Relaxed point defects in Sr3Al2Ge3O12 (Ia-3d)

Each is one defect in a periodic cell, named by the atoms that it adds and removes. Nearby atoms may have rearranged, and its site needn't be the most stable one. Unless it was free, the lattice is the bulk crystal's, which may come from another functional.

One interstitial Ru atom (Al8Ge12O48RuSr12, charge +2), loosely relaxed in r2SCAN:
81
Lattice="6.2076 6.2076 -6.2076 6.2076 6.2076 6.2076 6.2076 -6.2076 -6.2076" pbc="T T T"
O 11.905 0.597 -10.749
Ge 11.21 -0.92 -10.077
O 13.783 2.515 -8.857
O 11.165 3.542 -8.845
Ru 11.519 1.345 -8.74
O 9.554 1.455 -8.669
Ge 12.565 3.218 -7.727
O 8.706 3.665 -7.487
O 6.804 -4.299 -6.693
O 8.029 -0.468 -6.748
O 11.861 1.811 -6.678
O 13.012 4.466 -6.608
Ge 9.364 -1.537 -6.276
Sr 15.432 4.635 -6.313
Sr 9.304 1.579 -6.231
Ge 9.308 4.704 -6.191
O 10.695 -0.431 -5.776
O 6.805 1.766 -5.812
O 7.98 5.818 -5.681
O 14.241 6.69 -5.657
O 5.618 4.362 -5.384
O 8.834 -2.617 -4.938
O 14.922 2.573 -4.942
O 9.857 3.59 -4.904
Sr 6.303 -2.98 -4.698
Ge 6.316 2.863 -4.557
Sr 12.374 3.147 -4.645
O 6.637 -0.52 -4.401
O 12.012 5.676 -4.403
O 12.871 0.588 -4.332
O 15.783 4.749 -3.834
O 8.847 1.297 -3.676
O 9.829 7.516 -3.677
O 4.939 2.508 -3.499
O 7.558 3.606 -3.534
O 13.645 8.803 -3.532
Sr 7.894 6.157 -3.172
Sr 4.644 -0.03 -3.079
Ge 7.754 0.009 -3.107
Sr 10.827 0.009 -3.12
Al 15.422 3.02 -3.127
Al 9.355 3.094 -3.085
Ge 10.934 6.227 -3.099
Sr 14.049 6.225 -3.09
O 11.118 2.533 -2.659
O 13.697 3.656 -2.688
O 8.823 -1.32 -2.572
O 2.646 1.278 -2.525
O 9.834 4.918 -2.547
O 5.72 5.486 -2.248
O 6.661 0.552 -1.799
O 12.011 6.795 -1.803
Ge 12.399 3.162 -1.593
Sr 6.261 3.077 -1.509
Sr 12.399 9.355 -1.509
O 3.662 3.563 -1.371
O 8.802 2.642 -1.295
O 9.885 8.84 -1.308
O 10.633 0.423 -0.566
O 7.974 6.631 -0.575
O 4.431 -0.444 -0.538
O 11.849 4.433 -0.481
Al 12.486 0.214 -0.137
Al 6.223 0.069 0.045
Sr 3.157 1.585 -0.015
Ge 9.35 1.558 0.021
Sr 9.337 4.648 -0.004
Al 12.428 6.189 -0.044
Ge 9.313 7.726 -0.028
Al 6.3 6.216 0.195
O 5.649 1.839 0.469
O 6.774 4.43 0.465
O 10.622 6.66 0.544
O 9.877 2.669 1.316
Ge 6.181 3.139 1.564
O 8.843 4.912 2.547
O 4.913 3.716 2.675
Al 3.172 3.098 3.062
Al 9.181 3.125 3.106
Ge 7.764 6.195 3.14
O 6.624 5.677 4.419

One interstitial Ru atom (Al8Ge12O48RuSr12, charge +4, atomic moments summing to 1.9 μB), loosely relaxed in r2SCAN:
81
Lattice="6.2076 6.2076 -6.2076 6.2076 6.2076 6.2076 6.2076 -6.2076 -6.2076" pbc="T T T"
O 11.85 0.606 -10.301
O 13.812 2.555 -8.934
O 11.227 3.279 -8.899
Ge 11.208 1.185 -8.64
O 9.504 1.413 -8.616
O 11.838 -0.484 -8.073
Ge 12.66 3.253 -7.806
O 8.699 3.61 -7.5
O 11.894 1.776 -6.95
O 8.01 -0.509 -6.781
O 6.802 -4.375 -6.714
O 13.032 4.437 -6.617
Ge 9.348 -1.565 -6.286
Sr 15.497 4.66 -6.282
Ge 9.255 4.676 -6.195
Al 12.403 6.226 -6.172
Sr 9.225 1.547 -6.138
O 6.814 1.699 -5.882
O 10.638 -0.429 -5.725
O 7.929 5.802 -5.679
O 14.23 6.673 -5.682
O 8.824 -2.645 -4.957
O 14.939 2.613 -4.935
O 9.755 3.569 -4.874
Sr 6.322 -3.022 -4.761
Ge 6.315 2.867 -4.735
Sr 12.358 3.069 -4.714
O 6.622 -0.55 -4.409
O 12.833 0.548 -4.432
O 11.981 5.6 -4.43
O 15.866 4.816 -3.751
Ru 5.258 4.896 -3.697
O 9.852 7.509 -3.699
O 8.698 1.412 -3.644
O 4.946 2.72 -3.564
O 7.28 3.882 -3.601
O 13.62 8.736 -3.561
Sr 4.612 -0.06 -3.106
Ge 7.716 0.008 -3.107
Sr 10.795 0.019 -3.147
Al 15.359 3 -3.109
Ge 10.917 6.189 -3.132
Sr 13.992 6.174 -3.129
Sr 7.923 6.292 -3.061
Al 9.423 3.122 -3.035
O 11.132 2.499 -2.692
O 13.663 3.634 -2.728
O 8.817 -1.284 -2.57
O 2.63 1.248 -2.578
O 9.8 4.902 -2.545
O 6.595 0.504 -1.807
O 11.986 6.74 -1.826
Ge 12.4 3.108 -1.602
Sr 12.346 9.294 -1.584
Sr 6.311 2.949 -1.503
O 3.652 3.528 -1.386
O 8.828 2.641 -1.285
O 9.849 8.845 -1.322
O 4.4 -0.522 -0.567
O 7.994 6.627 -0.551
O 10.689 0.45 -0.471
O 11.83 4.381 -0.505
Al 12.507 0.094 -0.242
Al 12.412 6.127 -0.079
Sr 3.147 1.544 -0.028
Sr 9.349 4.647 0.013
Ge 9.317 7.737 -0.02
Ge 9.351 1.546 0.051
Al 6.268 6.077 0.09
O 6.77 4.343 0.43
O 5.619 1.775 0.462
O 10.636 6.684 0.564
O 11.809 10.555 0.573
O 9.861 2.64 1.366
Ge 6.149 3.083 1.542
O 8.832 4.883 2.525
O 4.898 3.72 2.632
Al 3.175 3.114 3.032
Ge 7.734 6.185 3.048
Al 9.094 3.124 3.083
O 6.614 5.626 4.317

One interstitial Ru atom (Al8Ge12O48RuSr12, atomic moments summing to 1.9 μB), loosely relaxed in r2SCAN:
81
Lattice="6.2076 6.2076 -6.2076 6.2076 6.2076 6.2076 6.2076 -6.2076 -6.2076" pbc="T T T"
O 12.179 0.708 -10.823
Ru 10.644 1.098 -9.733
O 13.735 2.589 -8.869
Ge 10.653 -0.877 -8.576
O 9.257 1.691 -8.557
Ge 12.404 3.087 -7.789
O 9.995 -2.344 -7.474
O 8.659 3.806 -7.436
O 6.83 -4.338 -6.76
O 8.024 -0.413 -6.745
O 11.901 1.746 -6.713
O 12.969 4.378 -6.666
Sr 9.294 1.657 -6.211
Sr 15.559 4.644 -6.189
Al 12.425 6.181 -6.201
Ge 9.299 -1.427 -6.057
Ge 9.352 4.776 -6.149
O 6.763 1.813 -5.767
O 14.222 6.663 -5.678
O 10.64 -0.354 -5.62
O 8.081 5.891 -5.644
O 14.923 2.521 -5.003
O 8.765 -2.633 -4.897
O 9.913 3.617 -4.915
Sr 6.291 -3.024 -4.698
Sr 12.406 3.093 -4.707
Ge 6.234 3.106 -4.647
O 6.702 -0.535 -4.419
O 12.888 0.588 -4.404
O 11.974 5.65 -4.405
O 8.867 1.317 -3.653
O 15.929 4.552 -3.736
O 9.772 7.527 -3.663
O 7.559 3.646 -3.581
O 4.977 2.484 -3.511
Sr 14.01 6.201 -3.151
Sr 4.71 -0.01 -3.116
Ge 7.792 -0.001 -3.105
Sr 10.872 0.042 -3.092
Al 9.352 3.137 -3.118
Sr 7.698 6.237 -3.143
Ge 10.869 6.226 -3.119
Al 9.319 9.317 -3.078
O 11.124 2.581 -2.699
O 13.745 3.61 -2.712
O 4.881 -2.48 -2.624
O 9.765 4.935 -2.559
O 8.887 -1.288 -2.548
O 2.698 1.292 -2.542
O 6.689 0.494 -1.8
O 11.988 6.781 -1.836
O 6.087 5.278 -1.651
Ge 12.426 3.14 -1.611
Sr 6.44 2.922 -1.503
Sr 12.406 9.313 -1.547
O 8.854 2.623 -1.273
O 9.896 8.865 -1.313
O 4.445 -0.375 -0.551
O 10.651 0.445 -0.595
O 8.055 6.616 -0.595
O 11.886 4.437 -0.505
Ge 9.349 7.704 -0.086
Al 0.082 0.056 -0.046
Ge 9.375 1.516 0.044
Sr 3.147 1.648 -0.041
Sr 9.335 4.635 -0.022
Al 6.303 6.159 0.023
Al 12.428 6.241 -0.031
O 5.63 1.813 0.475
O 6.804 4.404 0.536
O 10.644 6.642 0.526
O 11.922 10.626 0.468
O 9.929 2.687 1.327
Ge 6.135 3.14 1.564
O 8.868 4.998 2.519
O 7.437 2.673 2.635
O 4.851 3.711 2.662
Al 9.237 9.115 2.901
Ge 7.752 6.247 3.105
Al 9.13 3.349 3.24
O 6.67 5.688 4.393

One interstitial Ru atom (Al8Ge12O48RuSr12, charge -2), loosely relaxed in r2SCAN:
81
Lattice="6.2076 6.2076 -6.2076 6.2076 6.2076 6.2076 6.2076 -6.2076 -6.2076" pbc="T T T"
O 12.362 0.642 -11.027
Ru 11.086 -0.894 -10.652
Al 9.276 3.108 -9.264
Ge 11.234 0.753 -8.852
O 13.8 2.579 -8.854
O 9.535 1.412 -8.497
Ge 12.352 2.941 -7.84
O 8.75 3.616 -7.498
O 6.865 -4.35 -6.846
O 7.962 -0.437 -6.712
O 12.906 4.319 -6.747
O 11.793 1.796 -6.528
Sr 15.359 4.597 -6.412
Ge 9.275 -1.536 -6.186
Al 6.18 0.022 -6.171
Ge 9.404 4.662 -6.233
Al 12.435 6.186 -6.222
Sr 9.194 1.591 -6.09
O 8.131 5.77 -5.771
O 14.203 6.624 -5.651
O 10.54 -0.443 -5.567
O 6.621 1.917 -5.62
O 14.939 2.533 -4.956
O 8.751 -2.681 -4.91
O 9.895 3.593 -4.893
Sr 6.228 -3.181 -4.677
Sr 12.426 3.147 -4.679
O 6.671 -0.557 -4.397
O 12.87 0.603 -4.426
Ge 6.031 3.227 -4.449
O 11.989 5.662 -4.397
O 15.68 4.586 -3.778
O 9.775 7.471 -3.676
O 8.883 1.292 -3.617
O 7.552 3.588 -3.479
O 13.705 8.74 -3.533
O 4.847 2.326 -3.343
Sr 7.731 6.113 -3.168
Sr 4.685 -0.059 -3.078
Ge 7.767 0.003 -3.106
Sr 10.877 -0.01 -3.111
Al 9.298 3.099 -3.068
Ge 10.889 6.203 -3.094
Sr 14.068 6.159 -3.096
Al 9.327 9.279 -3.127
O 4.868 -2.499 -2.668
O 11.081 2.57 -2.684
O 13.669 3.645 -2.678
O 8.883 -1.303 -2.62
O 2.649 1.234 -2.539
O 9.792 4.914 -2.524
O 6.709 0.542 -1.784
O 11.997 6.741 -1.795
Ge 12.369 3.153 -1.597
O 5.792 5.63 -1.554
Sr 6.164 3.193 -1.506
Sr 12.448 9.271 -1.516
O 8.711 2.685 -1.259
O 3.593 3.572 -1.274
O 9.917 8.793 -1.324
O 10.541 0.54 -0.702
O 4.477 -0.426 -0.566
O 8.024 6.616 -0.566
O 11.831 4.39 -0.429
Ge 9.28 1.54 -0.003
Sr 3.16 1.561 0.006
Sr 9.311 4.625 0.02
Ge 9.329 7.7 -0.04
O 11.866 10.877 0.024
Al 6.212 6.2 0.087
O 5.671 1.805 0.455
O 6.769 4.408 0.577
O 10.61 6.603 0.552
O 9.846 2.58 1.345
Ge 6.202 3.073 1.595
O 8.889 4.884 2.488
O 4.897 3.622 2.678
Ge 7.807 6.197 2.987
Al 9.263 9.164 3.121
O 6.721 5.642 4.239
Al 6.425 6.302 5.92

One interstitial Ru atom (Al8Ge12O48RuSr12, charge -4), loosely relaxed in r2SCAN:
81
Lattice="6.2076 6.2076 -6.2076 6.2076 6.2076 6.2076 6.2076 -6.2076 -6.2076" pbc="T T T"
O 12.015 0.383 -10.637
Ru 10.981 2.051 -9.932
Al 9.34 -3.017 -9.325
Ge 10.815 -0.076 -9.039
O 13.978 2.452 -8.867
Ge 12.313 2.714 -8.024
O 9.496 -0.076 -7.794
O 8.784 3.596 -7.496
O 12.725 4.206 -6.948
O 6.782 -4.264 -6.572
O 11.935 1.668 -6.568
Ge 9.45 -1.413 -6.4
Sr 15.571 4.557 -6.264
Al 12.348 6.038 -6.287
O 7.833 -0.674 -6.212
Ge 9.275 4.697 -6.161
Sr 9.301 1.529 -6.079
O 6.773 1.832 -5.807
O 14.067 6.33 -5.757
O 8.005 5.806 -5.64
O 10.726 -0.484 -5.541
O 9.155 -2.649 -4.995
O 14.966 2.598 -4.924
O 9.898 3.612 -4.918
Ge 6.206 3.114 -4.674
Sr 12.446 3.141 -4.738
Sr 6.849 -2.442 -4.613
O 12.79 0.701 -4.361
O 11.961 5.596 -4.445
O 6.727 -0.184 -4.028
O 4.411 -2.22 -3.753
O 16.054 4.844 -3.774
O 8.958 1.437 -3.708
O 9.897 7.504 -3.676
O 4.922 2.541 -3.593
O 7.504 3.721 -3.65
O 13.72 8.86 -3.534
Sr 14.102 6.372 -3.383
Sr 10.833 -0.001 -3.105
Sr 4.61 0.074 -3.116
Al 9.32 3.173 -3.128
Sr 7.777 6.243 -3.103
Ge 10.951 6.2 -3.11
Ge 7.906 0.227 -2.673
O 8.891 -1.397 -2.617
O 11.165 2.614 -2.637
O 13.716 3.769 -2.649
O 9.815 4.96 -2.562
O 2.628 1.448 -2.508
O 12.126 6.758 -1.865
O 6.374 0.676 -1.655
O 5.924 5.518 -1.741
O 8.658 2.893 -1.459
Sr 6.232 3.108 -1.541
Ge 12.428 3.193 -1.516
Sr 12.448 9.336 -1.523
O 3.729 3.509 -1.363
O 10.01 8.754 -1.267
O 10.683 0.273 -0.658
O 4.33 -0.452 -0.579
Ge 9.071 1.24 -0.588
O 8.083 6.556 -0.488
O 11.805 4.476 -0.444
Al 12.361 0.062 0.022
Sr 3.132 1.595 -0.009
Al 6.242 6.166 0.048
Al 12.408 6.289 0
Ge 9.337 7.699 0
Sr 9.415 4.478 0.135
O 11.892 10.575 0.397
O 5.643 1.846 0.547
O 6.81 4.416 0.511
O 10.662 6.641 0.555
O 9.58 2.169 0.87
Ge 6.172 3.159 1.568
O 8.566 5.147 2.547
O 4.996 3.707 2.779
Al 3.236 3.088 3.087
Al 9.038 3.519 3.109
Ge 7.638 6.469 3.177
O 6.682 5.754 4.473

One interstitial Ru atom (Al8Ge12O48RuSr12, charge -3, atomic moments summing to 0.9 μB), loosely relaxed in r2SCAN:
81
Lattice="6.2076 6.2076 -6.2076 6.2076 6.2076 6.2076 6.2076 -6.2076 -6.2076" pbc="T T T"
O 12.39 0.695 -11.022
Ru 11.112 -0.803 -10.621
Al 9.284 3.127 -9.248
O 13.824 2.573 -8.881
Ge 11.184 0.72 -8.81
O 9.518 1.464 -8.442
Ge 12.296 2.802 -7.881
O 8.734 3.642 -7.488
O 12.884 4.264 -6.794
O 7.969 -0.429 -6.716
O 11.758 1.768 -6.415
Sr 15.381 4.566 -6.375
Al 12.439 6.149 -6.252
Ge 9.276 -1.536 -6.189
Al 6.19 0.03 -6.178
Ge 9.401 4.672 -6.224
Al 12.408 0.01 -6.079
Sr 9.198 1.607 -6.059
O 8.123 5.772 -5.761
O 14.201 6.608 -5.682
O 6.615 1.924 -5.622
O 10.522 -0.455 -5.532
O 8.75 -2.68 -4.918
O 9.895 3.613 -4.881
Sr 6.237 -3.156 -4.679
Sr 12.453 3.17 -4.692
Ge 6.015 3.28 -4.478
O 6.686 -0.55 -4.403
O 12.876 0.601 -4.396
O 12.012 5.662 -4.408
O 15.638 4.556 -3.864
O 9.794 7.461 -3.69
O 8.882 1.294 -3.602
O 7.551 3.594 -3.484
O 13.712 8.742 -3.543
O 4.855 2.343 -3.361
Sr 7.721 6.139 -3.151
Sr 4.698 -0.051 -3.083
Ge 7.774 -0.006 -3.098
Sr 10.881 -0.007 -3.097
Al 9.291 3.108 -3.067
Ge 10.907 6.195 -3.105
Sr 14.128 6.158 -3.12
Al 9.324 9.272 -3.128
O 4.846 -2.479 -2.695
O 11.073 2.578 -2.694
O 13.671 3.652 -2.67
O 8.897 -1.302 -2.612
O 2.664 1.25 -2.535
O 9.795 4.923 -2.52
O 6.704 0.54 -1.792
O 12.02 6.732 -1.81
Ge 12.367 3.15 -1.607
Sr 6.157 3.215 -1.506
O 5.799 5.645 -1.493
Sr 12.454 9.257 -1.521
O 8.709 2.682 -1.258
O 3.597 3.589 -1.287
O 9.93 8.77 -1.332
O 10.554 0.549 -0.705
O 13.063 1.849 -0.66
O 4.47 -0.414 -0.565
O 8.025 6.598 -0.569
O 11.833 4.39 -0.436
Ge 9.336 7.675 -0.057
Ge 9.28 1.531 -0.004
Sr 3.145 1.569 -0.002
Sr 9.303 4.609 0.027
O 11.828 10.848 -0.01
O 5.671 1.806 0.442
O 10.622 6.582 0.538
O 6.768 4.409 0.592
O 8.726 8.679 1.24
O 9.839 2.571 1.344
Ge 6.2 3.065 1.59
O 8.887 4.897 2.49
O 4.896 3.613 2.679
Ge 7.814 6.208 3.01
Al 9.276 9.18 3.086
O 6.726 5.646 4.257
Al 6.393 6.29 5.94

One interstitial Ru atom (Al8Ge12O48RuSr12, charge -1, atomic moments summing to 2.8 μB), loosely relaxed in r2SCAN:
81
Lattice="6.2076 6.2076 -6.2076 6.2076 6.2076 6.2076 6.2076 -6.2076 -6.2076" pbc="T T T"
O 12.295 0.787 -10.857
Ru 10.915 1.288 -9.664
O 13.767 2.616 -8.9
O 9.369 1.694 -8.557
Ge 10.495 -0.678 -8.461
Ge 12.405 3.078 -7.832
O 8.658 3.768 -7.442
O 6.821 -4.336 -6.798
O 7.921 -0.444 -6.697
O 11.886 1.759 -6.724
O 12.964 4.365 -6.692
Ge 9.403 -1.454 -6.377
Sr 9.28 1.579 -6.186
Ge 9.356 4.729 -6.153
Al 12.433 6.175 -6.204
Sr 15.576 4.636 -6.131
O 6.761 1.834 -5.774
O 14.243 6.644 -5.67
O 10.683 -0.422 -5.554
O 8.066 5.811 -5.637
O 8.862 -2.546 -4.989
O 14.96 2.553 -4.922
O 9.911 3.571 -4.918
Sr 6.438 -2.918 -4.771
Ge 6.229 3.128 -4.654
Sr 12.438 3.085 -4.712
O 6.649 -0.492 -4.383
O 12.88 0.583 -4.408
O 11.983 5.64 -4.399
O 15.944 4.636 -3.678
O 8.858 1.315 -3.65
O 4.979 2.468 -3.57
O 7.549 3.654 -3.573
O 9.767 7.525 -3.646
O 13.655 8.859 -3.546
Al 9.333 -3.06 -3.119
Sr 4.68 0.015 -3.091
Ge 7.779 0.005 -3.099
Sr 10.862 0.017 -3.114
Al 9.333 3.126 -3.129
Sr 7.702 6.214 -3.111
Ge 10.87 6.222 -3.118
Sr 14.016 6.249 -3.131
O 4.888 -2.469 -2.696
O 11.109 2.568 -2.711
O 13.718 3.666 -2.704
O 9.762 4.928 -2.573
O 8.878 -1.277 -2.534
O 2.663 1.268 -2.532
O 6.689 0.518 -1.782
O 11.972 6.794 -1.836
O 6.013 5.358 -1.654
Ge 12.404 3.153 -1.628
Sr 6.314 2.971 -1.528
Sr 12.39 9.325 -1.531
O 8.802 2.64 -1.31
O 3.753 3.366 -1.332
O 9.88 8.874 -1.288
O 10.644 0.441 -0.583
O 8.045 6.635 -0.562
O 4.449 -0.413 -0.542
O 11.811 4.433 -0.524
Al 0.089 0.061 -0.067
Ge 9.341 1.519 -0.032
Sr 9.323 4.634 -0.015
Al 6.263 6.144 0.039
Al 12.405 6.251 -0.023
Ge 9.334 7.732 -0.032
Sr 3.121 1.588 0.06
O 5.662 1.785 0.499
O 6.818 4.375 0.523
O 10.631 6.639 0.532
O 11.913 10.658 0.471
O 9.893 2.618 1.281
Ge 6.149 3.123 1.569
O 8.853 4.979 2.512
O 4.885 3.684 2.693
Ge 7.743 6.246 3.098
Al 9.301 9.181 3.076
Al 9.115 3.336 3.234
O 6.659 5.67 4.383

One interstitial Ru atom (Al8Ge12O48RuSr12, charge +1, atomic moments summing to 2.8 μB), loosely relaxed in r2SCAN:
81
Lattice="6.2076 6.2076 -6.2076 6.2076 6.2076 6.2076 6.2076 -6.2076 -6.2076" pbc="T T T"
O 12.165 0.721 -10.799
Ru 10.639 1.09 -9.733
O 13.737 2.574 -8.88
O 9.231 1.633 -8.583
Ge 10.684 -0.89 -8.48
Ge 12.429 3.067 -7.776
O 9.994 -2.349 -7.463
O 8.669 3.765 -7.438
O 6.828 -4.339 -6.746
O 8.022 -0.409 -6.74
O 11.907 1.73 -6.711
O 12.961 4.379 -6.679
Sr 9.286 1.656 -6.191
Sr 15.552 4.647 -6.211
Ge 9.345 4.767 -6.157
Al 12.416 6.185 -6.204
Ge 9.289 -1.426 -6.04
O 6.751 1.83 -5.762
O 14.233 6.666 -5.667
O 10.645 -0.36 -5.638
O 8.075 5.886 -5.649
O 14.941 2.571 -4.997
O 8.769 -2.643 -4.896
O 9.911 3.617 -4.919
Sr 6.324 -2.974 -4.727
Sr 12.406 3.091 -4.703
Ge 6.229 3.13 -4.648
O 6.704 -0.525 -4.416
O 12.902 0.59 -4.402
O 11.952 5.648 -4.416
O 8.876 1.317 -3.66
O 15.933 4.672 -3.705
O 9.773 7.532 -3.675
O 7.558 3.652 -3.585
O 13.631 8.86 -3.553
O 4.955 2.536 -3.511
Sr 4.704 -0.012 -3.113
Ge 7.801 0.006 -3.106
Sr 10.884 0.041 -3.098
Al 9.353 3.146 -3.133
Sr 7.735 6.225 -3.135
Ge 10.855 6.228 -3.119
Sr 13.932 6.161 -3.133
Al 9.324 9.31 -3.078
O 4.882 -2.656 -2.683
O 11.13 2.579 -2.696
O 13.754 3.617 -2.706
O 8.887 -1.29 -2.554
O 2.711 1.308 -2.554
O 9.767 4.932 -2.557
O 6.696 0.499 -1.799
O 11.965 6.789 -1.829
Ge 12.428 3.139 -1.61
O 6.125 5.278 -1.63
Sr 6.433 2.92 -1.512
Sr 12.38 9.332 -1.537
O 8.839 2.65 -1.309
O 9.893 8.864 -1.311
O 4.44 -0.398 -0.58
O 10.649 0.45 -0.585
O 8.07 6.627 -0.577
O 11.888 4.444 -0.512
Al 0.089 0.058 -0.062
Sr 3.157 1.636 -0.053
Ge 9.359 7.718 -0.064
Ge 9.344 1.523 -0.033
Sr 9.348 4.647 -0.018
Al 6.334 6.159 0.047
Al 12.418 6.257 -0.025
O 5.636 1.804 0.47
O 6.82 4.391 0.547
O 11.915 10.66 0.476
O 10.647 6.651 0.553
O 9.902 2.623 1.305
Ge 6.134 3.13 1.566
O 8.879 4.989 2.528
O 4.851 3.71 2.654
Al 9.255 9.163 2.908
Ge 7.771 6.257 3.105
Al 9.084 3.33 3.23
O 6.683 5.69 4.385

One interstitial Ru atom (Al8Ge12O48RuSr12, charge +3, atomic moments summing to 0.9 μB), loosely relaxed in r2SCAN:
81
Lattice="6.2076 6.2076 -6.2076 6.2076 6.2076 6.2076 6.2076 -6.2076 -6.2076" pbc="T T T"
O 11.903 0.598 -10.652
Ge 11.226 -0.983 -10.049
O 13.737 2.491 -8.867
O 11.177 3.526 -8.854
Ru 11.477 1.364 -8.755
O 9.602 1.442 -8.678
Ge 12.595 3.301 -7.752
O 8.721 3.638 -7.494
O 8.033 -0.465 -6.755
O 11.887 1.821 -6.809
O 6.804 -4.306 -6.687
O 13.028 4.488 -6.584
Ge 9.369 -1.54 -6.283
Sr 15.442 4.642 -6.3
Sr 9.282 1.574 -6.187
Ge 9.312 4.698 -6.199
O 10.699 -0.424 -5.783
O 6.81 1.77 -5.816
O 7.981 5.809 -5.68
O 14.243 6.7 -5.65
O 5.643 4.387 -5.389
O 8.84 -2.616 -4.941
O 14.918 2.577 -4.947
O 9.855 3.584 -4.908
Sr 6.32 -2.957 -4.717
Sr 12.368 3.124 -4.675
Ge 6.344 2.872 -4.564
O 6.632 -0.511 -4.409
O 12.85 0.584 -4.351
O 12.009 5.669 -4.403
O 15.781 4.762 -3.83
O 8.845 1.294 -3.672
O 9.817 7.51 -3.679
O 4.948 2.576 -3.51
O 7.563 3.615 -3.519
O 13.656 8.787 -3.51
Sr 7.903 6.138 -3.155
Sr 4.644 0.01 -3.098
Ge 7.745 0.01 -3.108
Sr 10.818 -0.007 -3.109
Al 15.405 3.032 -3.128
Al 9.366 3.09 -3.074
Ge 10.93 6.224 -3.103
Sr 14.039 6.215 -3.096
O 11.122 2.515 -2.667
O 13.681 3.659 -2.704
O 8.791 -1.337 -2.566
O 2.636 1.292 -2.534
O 9.845 4.907 -2.544
O 5.679 5.525 -2.2
O 6.652 0.551 -1.8
O 12.006 6.8 -1.808
Ge 12.397 3.152 -1.598
Sr 6.274 3.057 -1.5
Sr 12.384 9.355 -1.503
O 3.662 3.559 -1.377
O 8.817 2.636 -1.286
O 9.854 8.842 -1.319
O 4.431 -0.453 -0.554
O 7.967 6.616 -0.57
O 10.653 0.426 -0.514
O 11.851 4.434 -0.496
Al 12.499 0.201 -0.139
Al 12.421 6.192 -0.054
Sr 3.156 1.582 -0.016
Ge 9.355 1.565 0.04
Sr 9.35 4.643 -0.007
Ge 9.301 7.726 -0.032
Al 6.223 0.075 0.052
Al 6.311 6.154 0.194
O 5.646 1.829 0.481
O 6.788 4.396 0.477
O 10.621 6.672 0.538
O 9.874 2.676 1.344
Ge 6.186 3.116 1.582
O 8.841 4.934 2.546
O 4.913 3.706 2.678
Al 3.172 3.089 3.053
Al 9.16 3.172 3.099
Ge 7.75 6.213 3.129
O 6.627 5.674 4.411
